Relaxed crystal structures

Re2RuB6 (Cmcm), relaxed in r2SCAN:
{"group": "Cmcm", "cell": {"a": 8.71, "b": 5.018, "c": 7.4}, "sites": [["Ru", "4c", 0, 0.3355, 0.25], ["Re", "8g", 0.3342, 0.3327, 0.25], ["B", "8f", 0, 0.332, 0.5488], ["B", "16h", 0.3326, 0.334, 0.5498]]}

CrRuB8 (Fdd2), relaxed in r2SCAN:
{"group": "Fdd2", "cell": {"a": 9.427, "b": 10.957, "c": 5.999}, "sites": [["Cr", "8a", 0, 0, 0.017], ["Ru", "8a", 0, 0, 0.5614], ["B", "16b", 0.0769, 0.3113, 0.0492], ["B", "16b", 0.0851, 0.3166, 0.5378], ["B", "16b", 0.1114, 0.1556, 0.0498], ["B", "16b", 0.1201, 0.164, 0.5341]]}

WRuOs6 (P-6m2), relaxed in r2SCAN:
{"group": "P-6m2", "cell": {"a": 5.495, "c": 4.336}, "sites": [["W", "1a", 0, 0, 0], ["Os", "3j", 0.4962, 0.5038, 0], ["Ru", "1d", "1/3", "2/3", 0.5], ["Os", "3k", 0.8305, 0.1695, 0.5]]}

W2RuB6 (Cmcm), relaxed in r2SCAN:
{"group": "Cmcm", "cell": {"a": 8.764, "b": 5.04, "c": 7.573}, "sites": [["Ru", "4c", 0, 0.3339, 0.25], ["W", "8g", 0.3348, 0.3296, 0.25], ["B", "8f", 0, 0.3305, 0.5445], ["B", "16h", 0.3324, 0.3341, 0.5442]]}

RuOs3B4 (P-6m2), relaxed in HSE06:
{"group": "P-6m2", "cell": {"a": 5.717, "c": 2.855}, "sites": [["Ru", "1a", 0, 0, 0], ["Os", "3j", 0.5002, 0.4998, 0], ["B", "1d", "1/3", "2/3", 0.5], ["B", "3k", 0.8335, 0.1665, 0.5]]}

MoRuB4 (Pmma), relaxed in r2SCAN:
{"group": "Pmma", "cell": {"a": 7.492, "b": 2.893, "c": 5.048}, "sites": [["Mo", "2e", 0.25, 0, 0.1683], ["Ru", "2f", 0.25, 0.5, 0.6667], ["B", "4i", 0.0479, 0, 0.8329], ["B", "4j", 0.0444, 0.5, 0.3341]]}

Re6RuOs (P-6m2), relaxed in HSE06:
{"group": "P-6m2", "cell": {"a": 5.496, "c": 4.361}, "sites": [["Os", "1a", 0, 0, 0], ["Re", "3j", 0.5014, 0.4986, 0], ["Ru", "1d", "1/3", "2/3", 0.5], ["Re", "3k", 0.8309, 0.1691, 0.5]]}

W4Re3Ru (Im-3m), relaxed in HSE06:
{"group": "Im-3m", "cell": {"a": 6.242}, "sites": [["Ru", "2a", 0, 0, 0], ["Re", "6b", 0, 0.5, 0.5], ["W", "8c", 0.25, 0.25, 0.25]]}

WRe8Ru (Amm2), relaxed in r2SCAN:
{"group": "Amm2", "cell": {"a": 4.454, "b": 13.776, "c": 4.794}, "sites": [["W", "2a", 0, 0, 0.3333], ["Re", "4d", 0, 0.2004, 0.3187], ["Re", "4d", 0, 0.3983, 0.3248], ["Ru", "2b", 0.5, 0, 0.6576], ["Re", "4e", 0.5, 0.1995, 0.6505], ["Re", "4e", 0.5, 0.4008, 0.6473]]}

Re8RuOs (Amm2), relaxed in r2SCAN:
{"group": "Amm2", "cell": {"a": 4.405, "b": 13.802, "c": 4.769}, "sites": [["Os", "2a", 0, 0, 0.3333], ["Re", "4d", 0, 0.1999, 0.3287], ["Re", "4d", 0, 0.4006, 0.3313], ["Ru", "2b", 0.5, 0, 0.6627], ["Re", "4e", 0.5, 0.1999, 0.6702], ["Re", "4e", 0.5, 0.4007, 0.6641]]}

Re8RuOs (Pm), relaxed in r2SCAN:
{"group": "Pm", "cell": {"a": 4.773, "b": 4.407, "c": 7.299, "beta": 109.23}, "sites": [["Os", "1a", 0, 0, 0], ["Re", "1a", 0.2008, 0, 0.3997], ["Re", "1a", 0.4014, 0, 0.8024], ["Re", "1a", 0.6007, 0, 0.1987], ["Re", "1a", 0.7995, 0, 0.6005], ["Re", "1b", 0.3323, 0.5, 0.0007], ["Ru", "1b", 0.534, 0.5, 0.4002], ["Re", "1b", 0.733, 0.5, 0.7985], ["Re", "1b", 0.9309, 0.5, 0.2015], ["Re", "1b", 0.1307, 0.5, 0.5965]]}

Re8RuOs (C2), relaxed in r2SCAN:
{"group": "C2", "cell": {"a": 13.757, "b": 4.777, "c": 7.05, "beta": 141.24}, "sites": [["Os", "2a", 0, 0.3333, 0], ["Re", "4c", 0.2025, 0.3329, 0.0046], ["Re", "4c", 0.4049, 0.3324, 0.009], ["Ru", "2b", 0, 0.6636, 0.5], ["Re", "4c", 0.2032, 0.6633, 0.508], ["Re", "4c", 0.4066, 0.6618, 0.512]]}
